Relaxed point defects in HgCd7Te8 (F-43m)

Each is one defect in a periodic cell, named by the atoms that it adds and removes. Nearby atoms may have rearranged, and its site needn't be the most stable one. Unless it was free, the lattice is the bulk crystal's, which may come from another functional.

One interstitial H atom (Cd28HHg4Te32, charge +1), loosely relaxed in r2SCAN+rVV10:
65
Lattice="0 13.0373 0 -13.0373 0 0 0 0 13.0373" pbc="T T T"
Cd -6.529 0.01 0.004
Cd -13.025 6.507 0.005
Cd -3.347 9.688 0.19
Hg -12.612 0.424 0.347
Te -8.179 1.613 1.63
Te -11.422 4.856 1.63
Te -4.911 4.886 1.64
Te -8.151 8.126 1.644
Te -1.694 1.632 1.652
Te -1.618 8.094 1.68
Te -11.405 11.342 1.651
Te -4.94 11.418 1.679
Cd -6.556 3.263 3.24
Cd -9.771 6.476 3.241
Cd -0.025 3.269 3.274
Cd -3.29 6.493 3.289
Cd -6.54 9.747 3.289
Cd -0.047 9.77 3.302
Cd -9.767 13.01 3.274
Cd -3.267 12.99 3.303
Te -11.413 1.623 4.864
Te -4.866 1.675 4.858
Te -8.157 4.876 4.901
Te -1.635 4.888 4.903
Te -4.889 8.146 4.914
Te -11.359 8.172 4.855
Te -8.149 11.398 4.903
Te -1.644 11.392 4.932
Cd -13.023 0.012 6.493
Hg -6.495 0.051 6.452
Cd -9.788 3.248 6.504
Cd -3.265 3.29 6.532
Hg -12.981 6.545 6.452
Cd -6.521 6.514 6.513
Cd -9.747 9.769 6.535
Cd -3.268 9.766 6.556
Te -8.148 1.63 8.132
Te -1.613 1.646 8.125
Te -11.405 4.889 8.131
Te -1.602 8.119 8.133
Te -11.391 11.422 8.125
Te -4.916 11.434 8.132
Te -4.897 4.899 8.163
Te -8.135 8.139 8.163
Cd -3.346 0.141 9.697
Cd -0.043 3.326 9.743
Cd -12.897 9.691 9.698
Cd -9.711 12.992 9.744
Cd -6.531 3.269 9.759
Cd -9.767 6.505 9.759
Cd -3.248 6.524 9.766
Cd -6.509 9.788 9.766
H -2.803 10.237 10.301
Te -11.353 1.683 11.3
Te -1.82 11.217 11.254
Te -4.92 1.655 11.432
Te -8.142 4.894 11.397
Te -1.64 4.904 11.42
Te -11.381 8.116 11.432
Te -4.878 8.157 11.404
Te -8.131 11.395 11.42
Cd -9.746 3.289 13.028
Cd -3.281 3.303 13.021
Hg -6.502 6.538 13.009
Cd -9.733 9.754 13.021

One interstitial H atom (Cd28HHg4Te32, charge -1), relaxed in r2SCAN+rVV10:
65
Lattice="0 13.0373 0 -13.0373 0 0 0 0 13.0373" pbc="T T T"
Cd -6.494 0.018 0.028
Cd -3.247 3.274 0.032
Cd -13.007 6.501 0.046
Cd -9.71 9.803 0.077
Cd -3.25 9.804 0.1
Te -1.62 1.611 1.635
Te -11.371 4.856 1.645
Te -4.937 4.912 1.587
Te -8.054 8.141 1.629
Te -11.38 11.46 1.637
Te -8.148 1.616 1.67
Te -1.606 8.145 1.664
Te -4.93 11.403 1.712
Cd -9.709 6.514 3.21
Cd -3.29 6.519 3.217
Cd -13.019 9.833 3.236
Cd -13.026 3.25 3.257
Cd -6.499 3.27 3.257
Cd -9.69 12.964 3.345
Cd -3.243 13.035 3.276
Cd -6.606 9.838 3.383
Te -1.707 4.833 4.844
Te -11.391 8.135 4.785
Te -11.359 1.642 4.871
Te -4.9 1.609 4.902
Te -8.109 4.903 4.91
Te -4.828 8.195 4.873
Te -1.603 11.421 4.916
Te -8.375 11.197 5.093
Hg -13.003 6.467 6.37
Hg -6.603 12.931 6.37
Cd -13.006 0.063 6.502
Cd -9.704 3.224 6.529
Cd -6.361 6.482 6.481
Cd -3.26 3.219 6.556
Cd -3.197 9.769 6.572
Cd -10.119 9.36 7.012
Te -11.439 4.809 8.077
Te -1.532 8.132 8.137
Te -4.843 11.468 8.116
Te -8.054 1.627 8.151
Te -1.61 1.632 8.181
Te -4.838 4.855 8.205
Te -7.825 8.127 8.201
H -11.172 8.211 8.162
Te -11.447 11.545 8.241
Cd -10.184 7.006 9.325
Cd -9.709 0.064 9.797
Cd -3.281 0.052 9.8
Cd -13.023 3.275 9.809
Cd -3.195 6.558 9.756
Cd -13.02 9.82 9.828
Cd -6.365 9.858 9.836
Cd -6.589 3.36 9.86
Te -8.355 5.055 11.229
Te -11.341 1.692 11.436
Te -4.914 1.682 11.432
Te -1.617 4.9 11.438
Te -8.115 11.416 11.428
Te -1.687 11.429 11.444
Te -11.431 8.225 11.548
Te -4.798 8.161 11.453
Hg -6.583 6.459 12.848
Hg -12.996 0.031 12.971
Cd -9.642 3.335 13.02

One interstitial H atom (Cd28HHg4Te32, atomic moments summing to 0.5 μB), loosely relaxed in r2SCAN+rVV10:
65
Lattice="0 13.0373 0 -13.0373 0 0 0 0 13.0373" pbc="T T T"
Cd -9.792 3.24 0.006
Cd -3.249 3.297 0.048
Cd -13.035 6.505 0.009
Hg -6.543 6.496 0.013
Cd -9.737 9.788 0.046
Cd -6.532 13.036 0.009
Cd -3.312 9.726 0.126
Te -8.156 1.626 1.648
Te -1.637 1.638 1.633
Te -11.408 4.875 1.645
Te -11.398 11.4 1.63
Te -4.896 4.903 1.665
Te -8.132 8.141 1.666
Te -1.597 8.142 1.67
Te -4.896 11.44 1.671
Cd -3.243 0.045 3.281
Cd -0.011 3.247 3.256
Cd -6.529 3.261 3.27
Cd -9.775 6.504 3.268
Cd -3.263 6.533 3.283
Cd -12.991 9.795 3.28
Cd -6.502 9.774 3.286
Cd -9.79 13.026 3.255
Te -11.405 1.631 4.888
Te -4.884 1.658 4.908
Te -8.145 4.89 4.913
Te -1.628 4.888 4.88
Te -11.379 8.151 4.906
Te -4.868 8.167 4.927
Te -8.148 11.411 4.881
Te -1.629 11.408 4.887
Cd -13.035 0 6.498
Cd -9.778 3.257 6.525
Cd -3.257 3.299 6.524
Cd -6.509 6.525 6.523
Hg -0.004 6.53 6.493
Cd -9.738 9.779 6.523
Hg -6.508 13.032 6.496
Cd -3.233 9.803 6.552
Te -8.12 1.648 8.138
Te -1.587 1.676 8.13
Te -11.388 4.917 8.137
Te -11.361 11.447 8.131
Te -4.88 4.912 8.172
Te -1.6 8.138 8.151
Te -8.122 8.157 8.169
Te -4.899 11.435 8.152
Cd -3.334 0.18 9.707
Cd -12.856 9.7 9.709
Cd -9.743 0.047 9.786
Cd -12.988 3.295 9.787
Cd -6.519 3.283 9.778
Cd -9.749 6.515 9.776
Cd -3.246 6.542 9.802
Cd -6.494 9.79 9.801
H -2.845 10.191 10.078
Te -1.858 11.179 11.15
Te -11.408 1.628 11.402
Te -8.167 4.867 11.419
Te -1.628 4.888 11.416
Te -8.148 11.408 11.412
Te -4.909 1.677 11.46
Te -11.356 8.125 11.459
Te -4.908 8.13 11.451
Hg -0.108 12.929 12.934
